Relaxed surfaces of Ir3O6K (Cmcm)

Miller indices refer to the conventional cell with roughly a = 9.4 Å, b = 5.4 Å, c = 12.0 Å. A slab's termination, or an adsorbate's site, needn't be the most stable one. Unless it was free, the lattice is the bulk crystal's, which may come from another functional.

A (001) slab (12 Ir, 4 K and 24 O atoms), relaxed in r2SCAN:
40
Lattice="5.4241 0 0 -0.0145 9.4032 0 0 0 27.8164" pbc="T T F"
K 0.878 7.826 8.072
O 1.811 0.004 9.885
O 1.82 3.131 9.878
O 1.797 6.261 9.901
O 4.487 7.836 9.907
O 4.525 1.566 9.984
O 4.515 4.705 9.972
Ir 2.701 1.574 10.824
Ir 0.026 3.141 10.822
Ir 2.697 4.687 10.826
Ir 0.005 0.001 10.855
Ir 5.41 6.268 10.858
Ir 2.69 7.838 10.856
O 3.61 0.007 11.747
O 3.624 3.131 11.736
O 3.59 6.262 11.746
O 0.911 1.57 11.784
O 0.904 4.707 11.788
O 0.887 7.836 11.787
K 4.518 1.576 13.898
K 1.799 6.277 13.919
O 3.623 0.006 16.028
O 3.606 3.135 16.03
O 3.616 6.272 16.033
O 0.885 1.56 16.07
O 0.891 4.708 16.069
O 0.905 7.832 16.081
Ir 2.705 1.566 16.959
Ir 5.41 3.136 16.96
Ir 2.71 4.702 16.961
Ir 5.406 6.275 16.992
Ir 2.731 7.842 16.994
Ir 5.402 9.389 16.99
O 1.81 0.004 17.845
O 1.806 6.267 17.832
O 4.517 1.559 17.915
O 1.782 3.135 17.91
O 4.516 4.705 17.931
O 4.525 7.832 17.938
K 3.598 3.125 19.744

A (001) slab (6 Ir, 2 K and 12 O atoms), relaxed in r2SCAN with the first 7 atoms held:
20
Lattice="5.4241 0 0 -2.7048 4.7016 0 0 0 25.6823" pbc="T T F"
Ir 0 0 10.844
Ir 2.726 1.561 10.844
Ir -0.006 3.141 10.844
O 0.909 1.571 11.742
O 3.614 3.133 11.774
O 0.913 4.695 11.774
K 1.81 3.129 13.908
K 0.914 1.58 8.135
O 4.509 1.568 9.88
O 1.82 3.147 9.906
O -0.889 4.691 9.88
O 3.614 3.131 16.047
O 0.912 4.694 16.047
O 0.907 1.569 16.051
Ir 0.002 0.003 16.989
Ir 2.717 1.559 16.989
Ir -0.003 3.133 16.989
O 1.812 3.133 17.838
O 4.522 1.566 17.867
O -0.898 4.701 17.867
